Relaxed crystal structures

Nb3Sn (P42/n), relaxed in r2SCAN:
{"group": "P4_2/n", "origin": 2, "cell": {"a": 10.545, "c": 5.616}, "sites": [["Nb", "8g", 0.0412, 0.5532, 0.2299], ["Nb", "8g", 0.0846, 0.2339, 0.0625], ["Nb", "8g", 0.1539, 0.6686, 0.7067], ["Sn", "8g", 0.0546, 0.2264, 0.559]]}

Nb2MoSi (P42/nbc), no spin, relaxed in r2SCAN:
{"group": "P4_2/nbc", "origin": 2, "cell": {"a": 10.088, "c": 5.111}, "sites": [["Nb", "8h", 0.6008, 0.25, 0], ["Nb", "8j", 0.0416, 0.0416, 0.25], ["Mo", "8j", 0.665, 0.665, 0.25], ["Si", "8i", 0.5392, 0.25, 0.5]]}

Nb3Ga (P42/n), relaxed in r2SCAN:
{"group": "P4_2/n", "origin": 2, "cell": {"a": 10.317, "c": 5.288}, "sites": [["Nb", "8g", 0.039, 0.5614, 0.2294], ["Nb", "8g", 0.0993, 0.231, 0.0468], ["Nb", "8g", 0.1508, 0.6664, 0.7038], ["Ga", "8g", 0.0485, 0.2194, 0.5503]]}

Nb3Ga (P42/n), relaxed in PBEsol:
{"group": "P4_2/n", "origin": 2, "cell": {"a": 10.238, "c": 5.236}, "sites": [["Nb", "8g", 0.0386, 0.5608, 0.2311], ["Nb", "8g", 0.1, 0.2318, 0.0443], ["Nb", "8g", 0.152, 0.6671, 0.7055], ["Ga", "8g", 0.0477, 0.2201, 0.5486]]}
